Relaxed structures from a DFT study of the reaction Sn (adatom) + As (top layer) → Sn (top layer) + As (adatom) (incorporation of an adatom) on clean Si(001)-2×1, with its top layer of As

They can include metastable forms and reference structures, such as a clean host or a free molecule. Learned potentials proposed many of the starting structures, and made any amorphous part.

A slab (As16H32Si96Sn), relaxed in r2SCAN+rVV10 with the first 64 atoms held:
145
Lattice="15.3748 0 0 0 15.3748 0 0 0 25" pbc="T T F"
H 1.922 0.789 6
H 5.766 0.789 6
H 9.609 0.789 6
H 13.453 0.789 6
H 1.922 3.055 6
H 5.766 3.055 6
H 9.609 3.055 6
H 13.453 3.055 6
H 1.922 4.633 6
H 5.766 4.633 6
H 9.609 4.633 6
H 13.453 4.633 6
H 1.922 6.899 6
H 5.766 6.899 6
H 9.609 6.899 6
H 13.453 6.899 6
H 1.922 8.476 6
H 5.766 8.476 6
H 9.609 8.476 6
H 13.453 8.476 6
H 1.922 10.742 6
H 5.766 10.742 6
H 9.609 10.742 6
H 13.453 10.742 6
H 1.922 12.32 6
H 5.766 12.32 6
H 9.609 12.32 6
H 13.453 12.32 6
H 1.922 14.586 6
H 5.766 14.586 6
H 9.609 14.586 6
H 13.453 14.586 6
Si 1.922 1.922 6.968
Si 5.766 1.922 6.968
Si 9.609 1.922 6.968
Si 13.453 1.922 6.968
Si 1.922 5.766 6.968
Si 5.766 5.766 6.968
Si 9.609 5.766 6.968
Si 13.453 5.766 6.968
Si 1.922 9.609 6.968
Si 5.766 9.609 6.968
Si 9.609 9.609 6.968
Si 13.453 9.609 6.968
Si 1.922 13.453 6.968
Si 5.766 13.453 6.968
Si 9.609 13.453 6.968
Si 13.453 13.453 6.968
Si 0 1.922 8.327
Si 3.844 1.922 8.327
Si 7.687 1.922 8.327
Si 11.531 1.922 8.327
Si 0 5.766 8.327
Si 3.844 5.766 8.327
Si 7.687 5.766 8.327
Si 11.531 5.766 8.327
Si 0 9.609 8.327
Si 3.844 9.609 8.327
Si 7.687 9.609 8.327
Si 11.531 9.609 8.327
Si 0 13.453 8.327
Si 3.844 13.453 8.327
Si 7.687 13.453 8.327
Si 11.531 13.453 8.327
Si 3.889 0 9.687
Si 7.642 0 9.687
Si 11.573 0 9.683
Si 15.332 0 9.683
Si 3.863 3.849 9.695
Si 7.668 3.849 9.695
Si 11.546 3.839 9.67
Si 15.36 3.839 9.67
Si 3.883 7.686 9.692
Si 7.647 7.686 9.692
Si 11.57 7.688 9.677
Si 15.336 7.688 9.677
Si 3.862 11.526 9.696
Si 7.669 11.526 9.696
Si 11.545 11.536 9.671
Si 15.362 11.536 9.671
Si 1.922 0 10.935
Si 9.609 0 10.936
Si 1.915 7.694 10.949
Si 9.615 7.694 10.948
Si 1.91 3.891 10.996
Si 9.621 3.891 10.996
Si 1.91 11.48 10.998
Si 9.621 11.48 10.998
Si 5.765 3.815 11.118
Si 13.453 3.775 11.053
Si 13.453 7.69 11.118
Si 5.766 11.553 11.118
Si 13.453 11.6 11.051
Si 13.453 15.372 11.147
Si 5.766 0 11.163
Si 5.765 7.688 11.155
Si 1.917 1.928 12.235
Si 9.614 1.928 12.236
Si 1.918 13.446 12.234
Si 9.614 13.446 12.234
Si 1.87 5.836 12.329
Si 9.661 5.836 12.329
Si 1.894 9.543 12.345
Si 9.636 9.543 12.344
Si 13.452 5.67 12.4
Si 13.453 9.709 12.404
Si 13.453 1.917 12.547
Si 5.765 5.713 12.518
Si 5.765 9.658 12.518
Si 5.766 1.924 12.578
Si 5.766 13.448 12.573
Si 13.453 13.454 12.551
Si 0.158 1.925 13.739
Si 11.373 1.925 13.739
Si 11.534 5.774 13.745
Si 15.371 5.773 13.744
Si 0.005 9.605 13.74
Si 11.527 9.603 13.74
Si 0.162 13.446 13.741
Si 11.37 13.446 13.741
Si 3.664 1.924 13.755
Si 7.867 1.925 13.755
Si 3.712 5.761 13.764
Si 7.819 5.76 13.763
Si 3.741 9.613 13.767
Si 7.789 9.614 13.766
Si 3.666 13.447 13.751
Si 7.865 13.447 13.751
As 12.141 7.69 15.141
As 14.767 7.69 15.141
As 0.63 -0.001 15.169
As 10.902 -0.001 15.17
As 3.153 3.848 15.181
As 8.377 3.849 15.182
As 0.586 3.856 15.162
As 10.945 3.857 15.162
As 3.492 7.705 15.212
As 8.038 7.706 15.209
As 0.605 11.514 15.163
As 3.173 11.526 15.176
As 8.358 11.526 15.176
As 10.926 11.514 15.164
As 3.186 15.373 15.177
As 8.346 15.373 15.176
Sn 5.766 6.592 16.076

A slab (As16H32Si96Sn), relaxed in r2SCAN+rVV10 with the first 64 atoms held:
145
Lattice="15.3748 0 0 0 15.3748 0 0 0 25" pbc="T T F"
H 1.922 0.789 6
H 5.766 0.789 6
H 9.609 0.789 6
H 13.453 0.789 6
H 1.922 3.055 6
H 5.766 3.055 6
H 9.609 3.055 6
H 13.453 3.055 6
H 1.922 4.633 6
H 5.766 4.633 6
H 9.609 4.633 6
H 13.453 4.633 6
H 1.922 6.899 6
H 5.766 6.899 6
H 9.609 6.899 6
H 13.453 6.899 6
H 1.922 8.476 6
H 5.766 8.476 6
H 9.609 8.476 6
H 13.453 8.476 6
H 1.922 10.742 6
H 5.766 10.742 6
H 9.609 10.742 6
H 13.453 10.742 6
H 1.922 12.32 6
H 5.766 12.32 6
H 9.609 12.32 6
H 13.453 12.32 6
H 1.922 14.586 6
H 5.766 14.586 6
H 9.609 14.586 6
H 13.453 14.586 6
Si 1.922 1.922 6.968
Si 5.766 1.922 6.968
Si 9.609 1.922 6.968
Si 13.453 1.922 6.968
Si 1.922 5.766 6.968
Si 5.766 5.766 6.968
Si 9.609 5.766 6.968
Si 13.453 5.766 6.968
Si 1.922 9.609 6.968
Si 5.766 9.609 6.968
Si 9.609 9.609 6.968
Si 13.453 9.609 6.968
Si 1.922 13.453 6.968
Si 5.766 13.453 6.968
Si 9.609 13.453 6.968
Si 13.453 13.453 6.968
Si 0 1.922 8.327
Si 3.844 1.922 8.327
Si 7.687 1.922 8.327
Si 11.531 1.922 8.327
Si 0 5.766 8.327
Si 3.844 5.766 8.327
Si 7.687 5.766 8.327
Si 11.531 5.766 8.327
Si 0 9.609 8.327
Si 3.844 9.609 8.327
Si 7.687 9.609 8.327
Si 11.531 9.609 8.327
Si 0 13.453 8.327
Si 3.844 13.453 8.327
Si 7.687 13.453 8.327
Si 11.531 13.453 8.327
Si 11.546 0.005 9.67
Si 15.36 0.005 9.67
Si 3.889 3.844 9.687
Si 7.642 3.844 9.687
Si 11.573 3.844 9.683
Si 15.333 3.844 9.683
Si 3.863 7.692 9.696
Si 7.668 7.692 9.696
Si 11.544 7.682 9.671
Si 15.361 7.682 9.671
Si 3.884 11.532 9.692
Si 7.648 11.532 9.692
Si 11.57 11.53 9.677
Si 15.335 11.53 9.677
Si 3.863 15.37 9.695
Si 7.668 15.37 9.695
Si 1.922 3.844 10.936
Si 9.609 3.844 10.935
Si 1.915 11.524 10.948
Si 9.616 11.524 10.949
Si 1.91 7.738 10.998
Si 9.621 7.738 10.998
Si 1.91 15.329 10.995
Si 9.621 15.328 10.995
Si 5.766 0.029 11.119
Si 13.453 0.07 11.052
Si 13.453 3.846 11.146
Si 13.453 7.618 11.051
Si 5.765 7.665 11.119
Si 13.453 11.528 11.117
Si 5.766 3.844 11.163
Si 5.766 11.53 11.156
Si 1.917 1.916 12.236
Si 9.614 1.916 12.235
Si 1.918 5.772 12.234
Si 9.613 5.772 12.234
Si 1.895 9.675 12.344
Si 9.636 9.675 12.345
Si 1.869 13.384 12.326
Si 9.661 13.384 12.327
Si 13.453 9.508 12.403
Si 13.453 13.549 12.399
Si 13.453 1.928 12.547
Si 5.766 9.561 12.519
Si 5.765 13.504 12.52
Si 5.766 1.919 12.578
Si 5.765 5.77 12.574
Si 13.453 5.764 12.551
Si 0.157 1.919 13.739
Si 11.374 1.919 13.738
Si 0.161 5.771 13.741
Si 11.37 5.771 13.741
Si 0.004 9.612 13.739
Si 11.527 9.612 13.739
Si 11.534 13.447 13.742
Si 15.372 13.447 13.743
Si 3.664 1.918 13.756
Si 7.867 1.919 13.755
Si 3.666 5.771 13.751
Si 7.865 5.771 13.751
Si 3.741 9.605 13.769
Si 7.79 9.606 13.769
Si 3.709 13.455 13.762
Si 7.821 13.457 13.764
As 12.143 11.528 15.138
As 14.761 11.529 15.139
As 0.628 3.844 15.17
As 3.183 3.845 15.176
As 8.346 3.845 15.177
As 10.902 3.844 15.169
As 0.603 7.703 15.163
As 3.172 7.692 15.177
As 8.359 7.692 15.177
As 10.928 7.703 15.164
As 3.487 11.514 15.21
As 8.04 11.514 15.212
As 0.584 15.362 15.161
As 3.152 15.367 15.181
As 8.38 15.369 15.181
As 10.948 15.362 15.16
Sn 5.764 12.649 16.048

A slab (As16H32Si96Sn), relaxed in r2SCAN+rVV10 with the first 64 atoms held:
145
Lattice="15.3748 0 0 0 15.3748 0 0 0 25" pbc="T T F"
H 1.922 0.789 6
H 5.766 0.789 6
H 9.609 0.789 6
H 13.453 0.789 6
H 1.922 3.055 6
H 5.766 3.055 6
H 9.609 3.055 6
H 13.453 3.055 6
H 1.922 4.633 6
H 5.766 4.633 6
H 9.609 4.633 6
H 13.453 4.633 6
H 1.922 6.899 6
H 5.766 6.899 6
H 9.609 6.899 6
H 13.453 6.899 6
H 1.922 8.476 6
H 5.766 8.476 6
H 9.609 8.476 6
H 13.453 8.476 6
H 1.922 10.742 6
H 5.766 10.742 6
H 9.609 10.742 6
H 13.453 10.742 6
H 1.922 12.32 6
H 5.766 12.32 6
H 9.609 12.32 6
H 13.453 12.32 6
H 1.922 14.586 6
H 5.766 14.586 6
H 9.609 14.586 6
H 13.453 14.586 6
Si 1.922 1.922 6.968
Si 5.766 1.922 6.968
Si 9.609 1.922 6.968
Si 13.453 1.922 6.968
Si 1.922 5.766 6.968
Si 5.766 5.766 6.968
Si 9.609 5.766 6.968
Si 13.453 5.766 6.968
Si 1.922 9.609 6.968
Si 5.766 9.609 6.968
Si 9.609 9.609 6.968
Si 13.453 9.609 6.968
Si 1.922 13.453 6.968
Si 5.766 13.453 6.968
Si 9.609 13.453 6.968
Si 13.453 13.453 6.968
Si 0 1.922 8.327
Si 3.844 1.922 8.327
Si 7.687 1.922 8.327
Si 11.531 1.922 8.327
Si 0 5.766 8.327
Si 3.844 5.766 8.327
Si 7.687 5.766 8.327
Si 11.531 5.766 8.327
Si 0 9.609 8.327
Si 3.844 9.609 8.327
Si 7.687 9.609 8.327
Si 11.531 9.609 8.327
Si 0 13.453 8.327
Si 3.844 13.453 8.327
Si 7.687 13.453 8.327
Si 11.531 13.453 8.327
Si 3.886 0 9.683
Si 7.646 0 9.683
Si 11.576 0 9.687
Si 15.33 0 9.687
Si 3.857 3.838 9.671
Si 7.674 3.838 9.671
Si 11.55 3.848 9.696
Si 15.356 3.848 9.696
Si 3.883 7.687 9.677
Si 7.648 7.686 9.677
Si 11.571 7.688 9.692
Si 15.335 7.688 9.692
Si 3.859 11.536 9.67
Si 7.672 11.536 9.67
Si 11.551 11.526 9.695
Si 15.355 11.526 9.695
Si 1.922 0 10.935
Si 9.609 0 10.936
Si 1.928 7.68 10.948
Si 9.602 7.68 10.948
Si 1.934 3.894 10.998
Si 9.597 3.894 10.998
Si 1.934 11.484 10.995
Si 9.597 11.485 10.995
Si 5.766 0.002 11.146
Si 5.765 3.775 11.051
Si 13.453 3.821 11.119
Si 5.766 7.684 11.117
Si 5.765 11.6 11.052
Si 13.453 11.559 11.119
Si 13.453 0 11.163
Si 13.453 7.686 11.156
Si 1.926 1.929 12.234
Si 9.605 1.929 12.234
Si 1.927 13.447 12.235
Si 9.605 13.447 12.236
Si 1.949 5.831 12.345
Si 9.582 5.832 12.345
Si 1.974 9.539 12.327
Si 9.557 9.54 12.326
Si 5.766 5.665 12.403
Si 5.766 9.705 12.399
Si 13.453 5.717 12.519
Si 13.453 9.661 12.52
Si 5.766 13.459 12.547
Si 5.766 1.92 12.551
Si 13.453 1.926 12.574
Si 13.453 13.45 12.578
Si 3.683 1.928 13.741
Si 7.849 1.928 13.741
Si 3.84 5.768 13.739
Si 7.692 5.769 13.739
Si 3.846 9.603 13.743
Si 7.685 9.604 13.744
Si 3.686 13.45 13.739
Si 7.845 13.45 13.739
Si 0.178 1.928 13.751
Si 11.354 1.928 13.751
Si 0.103 5.761 13.769
Si 11.429 5.762 13.768
Si 0.134 9.613 13.764
Si 11.396 9.613 13.762
Si 0.18 13.45 13.755
Si 11.352 13.449 13.756
As 4.454 7.685 15.14
As 7.077 7.685 15.14
As 0.659 0.001 15.177
As 3.215 0 15.169
As 8.316 0 15.169
As 10.872 0.001 15.177
As 0.671 3.848 15.177
As 10.86 3.849 15.177
As 3.24 3.86 15.163
As 8.292 3.86 15.164
As 0.357 7.67 15.212
As 11.179 7.671 15.21
As 0.692 11.525 15.181
As 3.259 11.518 15.161
As 8.273 11.518 15.162
As 10.841 11.524 15.182
Sn 13.456 8.802 16.054

A slab (As16H32Si96Sn), relaxed in r2SCAN+rVV10 with the first 64 atoms held:
145
Lattice="15.3748 0 0 0 15.3748 0 0 0 25" pbc="T T F"
H 1.922 0.789 6
H 5.766 0.789 6
H 9.609 0.789 6
H 13.453 0.789 6
H 1.922 3.055 6
H 5.766 3.055 6
H 9.609 3.055 6
H 13.453 3.055 6
H 1.922 4.633 6
H 5.766 4.633 6
H 9.609 4.633 6
H 13.453 4.633 6
H 1.922 6.899 6
H 5.766 6.899 6
H 9.609 6.899 6
H 13.453 6.899 6
H 1.922 8.476 6
H 5.766 8.476 6
H 9.609 8.476 6
H 13.453 8.476 6
H 1.922 10.742 6
H 5.766 10.742 6
H 9.609 10.742 6
H 13.453 10.742 6
H 1.922 12.32 6
H 5.766 12.32 6
H 9.609 12.32 6
H 13.453 12.32 6
H 1.922 14.586 6
H 5.766 14.586 6
H 9.609 14.586 6
H 13.453 14.586 6
Si 1.922 1.922 6.968
Si 5.766 1.922 6.968
Si 9.609 1.922 6.968
Si 13.453 1.922 6.968
Si 1.922 5.766 6.968
Si 5.766 5.766 6.968
Si 9.609 5.766 6.968
Si 13.453 5.766 6.968
Si 1.922 9.609 6.968
Si 5.766 9.609 6.968
Si 9.609 9.609 6.968
Si 13.453 9.609 6.968
Si 1.922 13.453 6.968
Si 5.766 13.453 6.968
Si 9.609 13.453 6.968
Si 13.453 13.453 6.968
Si 0 1.922 8.327
Si 3.844 1.922 8.327
Si 7.687 1.922 8.327
Si 11.531 1.922 8.327
Si 0 5.766 8.327
Si 3.844 5.766 8.327
Si 7.687 5.766 8.327
Si 11.531 5.766 8.327
Si 0 9.609 8.327
Si 3.844 9.609 8.327
Si 7.687 9.609 8.327
Si 11.531 9.609 8.327
Si 0 13.453 8.327
Si 3.844 13.453 8.327
Si 7.687 13.453 8.327
Si 11.531 13.453 8.327
Si 3.881 -0.001 9.682
Si 7.642 0.001 9.686
Si 11.57 0.002 9.687
Si 15.329 0 9.684
Si 3.887 3.844 9.685
Si 7.65 3.845 9.689
Si 11.57 3.843 9.683
Si 15.344 3.838 9.675
Si 3.887 7.687 9.685
Si 7.65 7.686 9.689
Si 11.57 7.688 9.683
Si 15.343 7.692 9.675
Si 3.881 11.532 9.682
Si 7.643 11.53 9.686
Si 11.57 11.529 9.687
Si 15.33 11.53 9.684
Si 1.917 0.002 10.936
Si 9.606 0.006 10.944
Si 1.924 3.848 10.939
Si 1.923 7.683 10.939
Si 1.918 11.528 10.936
Si 9.606 11.526 10.944
Si 9.613 3.86 10.951
Si 9.613 7.671 10.95
Si 13.465 3.842 11.12
Si 13.464 7.687 11.121
Si 5.758 11.534 11.147
Si 5.758 15.373 11.147
Si 13.449 0 11.153
Si 5.767 3.844 11.15
Si 5.766 7.687 11.15
Si 13.449 11.53 11.153
Si 1.917 1.925 12.234
Si 9.595 1.934 12.245
Si 1.914 5.765 12.244
Si 1.917 9.606 12.234
Si 9.593 9.597 12.244
Si 1.918 13.453 12.23
Si 9.605 13.453 12.234
Si 9.642 5.766 12.278
Si 13.492 5.765 12.506
Si 5.75 1.917 12.561
Si 13.466 1.932 12.557
Si 5.765 5.766 12.565
Si 5.749 9.615 12.56
Si 13.465 9.598 12.557
Si 5.757 13.453 12.566
Si 13.454 13.453 12.57
Si 3.666 1.927 13.749
Si 11.373 1.894 13.731
Si 7.847 5.768 13.748
Si 3.665 9.605 13.749
Si 11.37 9.636 13.73
Si 0.17 13.453 13.747
Si 3.667 13.453 13.747
Si 7.85 13.454 13.745
Si 11.36 13.452 13.744
Si 0.169 1.929 13.752
Si 7.83 1.919 13.753
Si 0.153 5.766 13.754
Si 3.673 5.765 13.751
Si 11.471 5.764 13.765
Si 0.168 9.602 13.752
Si 7.827 9.614 13.752
As 10.789 3.842 15.127
As 10.789 7.689 15.121
As 0.638 0.001 15.174
As 3.195 0.001 15.173
As 3.2 3.846 15.178
As 8.248 3.825 15.202
As 0.621 3.852 15.183
As 0.621 7.679 15.183
As 3.199 7.685 15.177
As 8.244 7.711 15.201
As 0.639 11.53 15.174
As 3.196 11.53 15.174
As 8.322 11.534 15.173
As 10.88 11.531 15.178
As 8.323 15.372 15.174
As 10.882 15.373 15.177
Sn 12.026 5.773 16.675

A slab (As16H32Si96Sn), relaxed in r2SCAN+rVV10 with the first 64 atoms held:
145
Lattice="15.3748 0 0 0 15.3748 0 0 0 25" pbc="T T F"
H 1.922 0.789 6
H 5.766 0.789 6
H 9.609 0.789 6
H 13.453 0.789 6
H 1.922 3.055 6
H 5.766 3.055 6
H 9.609 3.055 6
H 13.453 3.055 6
H 1.922 4.633 6
H 5.766 4.633 6
H 9.609 4.633 6
H 13.453 4.633 6
H 1.922 6.899 6
H 5.766 6.899 6
H 9.609 6.899 6
H 13.453 6.899 6
H 1.922 8.476 6
H 5.766 8.476 6
H 9.609 8.476 6
H 13.453 8.476 6
H 1.922 10.742 6
H 5.766 10.742 6
H 9.609 10.742 6
H 13.453 10.742 6
H 1.922 12.32 6
H 5.766 12.32 6
H 9.609 12.32 6
H 13.453 12.32 6
H 1.922 14.586 6
H 5.766 14.586 6
H 9.609 14.586 6
H 13.453 14.586 6
Si 1.922 1.922 6.968
Si 5.766 1.922 6.968
Si 9.609 1.922 6.968
Si 13.453 1.922 6.968
Si 1.922 5.766 6.968
Si 5.766 5.766 6.968
Si 9.609 5.766 6.968
Si 13.453 5.766 6.968
Si 1.922 9.609 6.968
Si 5.766 9.609 6.968
Si 9.609 9.609 6.968
Si 13.453 9.609 6.968
Si 1.922 13.453 6.968
Si 5.766 13.453 6.968
Si 9.609 13.453 6.968
Si 13.453 13.453 6.968
Si 0 1.922 8.327
Si 3.844 1.922 8.327
Si 7.687 1.922 8.327
Si 11.531 1.922 8.327
Si 0 5.766 8.327
Si 3.844 5.766 8.327
Si 7.687 5.766 8.327
Si 11.531 5.766 8.327
Si 0 9.609 8.327
Si 3.844 9.609 8.327
Si 7.687 9.609 8.327
Si 11.531 9.609 8.327
Si 0 13.453 8.327
Si 3.844 13.453 8.327
Si 7.687 13.453 8.327
Si 11.531 13.453 8.327
Si 3.888 0.001 9.684
Si 7.649 0.002 9.687
Si 11.575 0.001 9.686
Si 15.337 -0.001 9.682
Si 3.875 3.839 9.675
Si 7.648 3.843 9.683
Si 11.569 3.845 9.689
Si 15.332 3.844 9.685
Si 3.875 7.693 9.675
Si 7.648 7.688 9.683
Si 11.569 7.686 9.689
Si 15.331 7.687 9.685
Si 3.889 11.531 9.684
Si 7.649 11.529 9.687
Si 11.576 11.53 9.687
Si 15.338 11.532 9.682
Si 1.925 0.003 10.936
Si 9.612 0.005 10.945
Si 1.92 3.848 10.939
Si 9.607 3.858 10.948
Si 1.92 7.683 10.939
Si 9.606 7.672 10.949
Si 1.926 11.529 10.937
Si 9.612 11.525 10.945
Si 5.754 3.843 11.121
Si 5.753 7.689 11.12
Si 13.461 11.533 11.147
Si 13.46 15.372 11.147
Si 5.769 0.001 11.153
Si 13.453 3.844 11.151
Si 13.452 7.687 11.151
Si 5.769 11.531 11.153
Si 1.926 1.926 12.234
Si 9.625 1.934 12.246
Si 1.931 5.766 12.245
Si 1.926 9.605 12.234
Si 9.623 9.596 12.247
Si 1.925 13.453 12.23
Si 9.613 13.452 12.235
Si 9.582 5.765 12.271
Si 5.727 5.766 12.506
Si 5.752 1.933 12.557
Si 13.469 1.916 12.561
Si 13.454 5.765 12.566
Si 5.751 9.599 12.557
Si 13.468 9.614 12.562
Si 5.764 13.453 12.57
Si 13.461 13.453 12.566
Si 0.178 1.927 13.75
Si 7.846 1.895 13.73
Si 11.371 5.764 13.749
Si 0.177 9.604 13.75
Si 7.844 9.637 13.732
Si 0.177 13.453 13.747
Si 3.673 13.453 13.748
Si 7.858 13.453 13.745
Si 11.368 13.452 13.745
Si 3.675 1.929 13.752
Si 11.39 1.919 13.754
Si 0.171 5.765 13.751
Si 3.692 5.765 13.756
Si 7.753 5.767 13.755
Si 3.675 9.602 13.752
Si 11.388 9.611 13.755
As 8.418 3.85 15.117
As 8.419 7.681 15.122
As 0.647 0.001 15.174
As 3.205 0.001 15.174
As 8.338 0 15.179
As 0.644 3.846 15.178
As 10.969 3.822 15.201
As 3.223 3.851 15.184
As 0.644 7.685 15.179
As 3.223 7.679 15.184
As 10.966 7.704 15.202
As 0.648 11.53 15.173
As 3.205 11.53 15.174
As 8.336 11.533 15.178
As 10.896 11.534 15.174
As 10.896 15.372 15.173
Sn 7.192 5.76 16.687

A slab (As16H32Si96Sn), relaxed in r2SCAN+rVV10 with the first 64 atoms held:
145
Lattice="15.3748 0 0 0 15.3748 0 0 0 25" pbc="T T F"
H 1.922 0.789 6
H 5.766 0.789 6
H 9.609 0.789 6
H 13.453 0.789 6
H 1.922 3.055 6
H 5.766 3.055 6
H 9.609 3.055 6
H 13.453 3.055 6
H 1.922 4.633 6
H 5.766 4.633 6
H 9.609 4.633 6
H 13.453 4.633 6
H 1.922 6.899 6
H 5.766 6.899 6
H 9.609 6.899 6
H 13.453 6.899 6
H 1.922 8.476 6
H 5.766 8.476 6
H 9.609 8.476 6
H 13.453 8.476 6
H 1.922 10.742 6
H 5.766 10.742 6
H 9.609 10.742 6
H 13.453 10.742 6
H 1.922 12.32 6
H 5.766 12.32 6
H 9.609 12.32 6
H 13.453 12.32 6
H 1.922 14.586 6
H 5.766 14.586 6
H 9.609 14.586 6
H 13.453 14.586 6
Si 1.922 1.922 6.968
Si 5.766 1.922 6.968
Si 9.609 1.922 6.968
Si 13.453 1.922 6.968
Si 1.922 5.766 6.968
Si 5.766 5.766 6.968
Si 9.609 5.766 6.968
Si 13.453 5.766 6.968
Si 1.922 9.609 6.968
Si 5.766 9.609 6.968
Si 9.609 9.609 6.968
Si 13.453 9.609 6.968
Si 1.922 13.453 6.968
Si 5.766 13.453 6.968
Si 9.609 13.453 6.968
Si 13.453 13.453 6.968
Si 0 1.922 8.327
Si 3.844 1.922 8.327
Si 7.687 1.922 8.327
Si 11.531 1.922 8.327
Si 0 5.766 8.327
Si 3.844 5.766 8.327
Si 7.687 5.766 8.327
Si 11.531 5.766 8.327
Si 0 9.609 8.327
Si 3.844 9.609 8.327
Si 7.687 9.609 8.327
Si 11.531 9.609 8.327
Si 0 13.453 8.327
Si 3.844 13.453 8.327
Si 7.687 13.453 8.327
Si 11.531 13.453 8.327
Si 3.888 0 9.683
Si 7.646 0 9.687
Si 11.573 0 9.687
Si 15.331 0 9.683
Si 3.883 3.841 9.679
Si 7.642 3.844 9.682
Si 11.576 3.844 9.682
Si 15.334 3.841 9.679
Si 3.889 7.687 9.685
Si 7.651 7.688 9.691
Si 11.568 7.687 9.691
Si 15.33 7.687 9.685
Si 3.884 11.534 9.679
Si 7.642 11.531 9.682
Si 11.577 11.531 9.683
Si 15.335 11.534 9.679
Si 1.922 0 10.931
Si 9.609 0 10.944
Si 1.922 3.842 10.931
Si 9.609 3.841 10.928
Si 1.922 7.687 10.933
Si 1.922 11.533 10.931
Si 9.609 11.532 10.929
Si 9.609 7.688 10.961
Si 5.758 3.836 11.144
Si 13.46 3.836 11.144
Si 5.759 11.538 11.144
Si 13.46 11.538 11.144
Si 5.765 0.001 11.153
Si 13.454 -0.001 11.153
Si 5.768 7.687 11.152
Si 13.45 7.688 11.152
Si 1.921 1.921 12.228
Si 9.609 1.927 12.239
Si 1.921 5.764 12.226
Si 9.609 5.751 12.249
Si 1.922 9.611 12.226
Si 9.61 13.447 12.237
Si 1.923 13.454 12.228
Si 9.61 9.623 12.253
Si 5.766 1.921 12.569
Si 13.453 1.921 12.569
Si 5.754 5.754 12.554
Si 13.465 5.755 12.554
Si 5.754 9.62 12.555
Si 13.464 9.621 12.554
Si 5.766 13.454 12.569
Si 13.453 13.454 12.569
Si 0.171 1.921 13.743
Si 3.672 1.92 13.742
Si 7.832 5.694 13.748
Si 11.385 5.693 13.748
Si 0.173 5.762 13.742
Si 3.67 5.762 13.741
Si 0.174 9.613 13.742
Si 3.67 9.612 13.742
Si 0.172 13.454 13.742
Si 3.673 13.454 13.743
Si 7.855 1.931 13.754
Si 11.363 1.929 13.753
Si 7.832 9.682 13.752
Si 11.387 9.682 13.751
Si 7.856 13.449 13.752
Si 11.363 13.446 13.753
As 8.366 7.685 15.093
As 10.857 7.681 15.092
As 0.643 0 15.171
As 3.2 0 15.171
As 8.331 0.001 15.171
As 10.887 0.001 15.171
As 0.643 3.843 15.171
As 3.2 3.842 15.171
As 8.339 3.834 15.221
As 10.882 3.832 15.219
As 0.643 7.688 15.167
As 3.2 7.687 15.167
As 0.644 11.533 15.171
As 3.201 11.532 15.171
As 8.336 11.549 15.217
As 10.88 11.546 15.22
Sn 9.612 7.638 17.459
